Crystal record: Rb5Sr2As3 (I4/mmm)

Rb5Sr2As3 was modelled from K5Sr2As3 (I4/mmm; itself a randomly generated crystal) by replacing K by Rb.

VASP relaxed the cell in PBE, with PBE PAW potentials (As, Rb_sv, Sr_sv), a 450 eV cutoff, Gaussian smearing of 0.02 eV. A copy was also relaxed with the machine-learned potential MACE-MPA-0.

Computing times, on virtual CPUs of a shared server
Method | k-points | One run
PBE (VASP) | 5×5×5 | 3.5 min on 2 CPUs
MACE-MPA-0 | n/a | under 1 s on 1 CPU
One run is the wall time to compute the 10-atom cell from scratch, at fixed geometry with those k-points, plus any analysis of its bands, orbitals and charges, which differs between methods.

Property | Method and value
Formation energy (eV/atom) | PBE gives −0.541, MACE-MPA-0 gives −0.534
Volume per atom (Å³) | PBE gives 40.31, MACE-MPA-0 gives 39.46
Bulk modulus (GPa) | MACE-MPA-0 gives 17

It has no band gap in PBE.

At 0 K, MACE-MPA-0 finds no imaginary vibration in a supercell of 40 atoms.

The crystal is tetragonal (I4/mmm). Its primitive cell in POSCAR format:
Rb5Sr2As3
1.0
-5.5909 0 0
0 5.5909 0
2.7954 -2.7954 -12.8946
Rb As Sr
5 3 2
Direct
0.5976 0.0976 0.1953
0.0976 0.5976 0.1953
0.4024 0.9024 0.8047
0.5 0.5 0
0.9024 0.4024 0.8047
0.3107 0.3107 0.6214
0.6893 0.6893 0.3786
0 0 0
0.25 0.75 0.5
0.75 0.25 0.5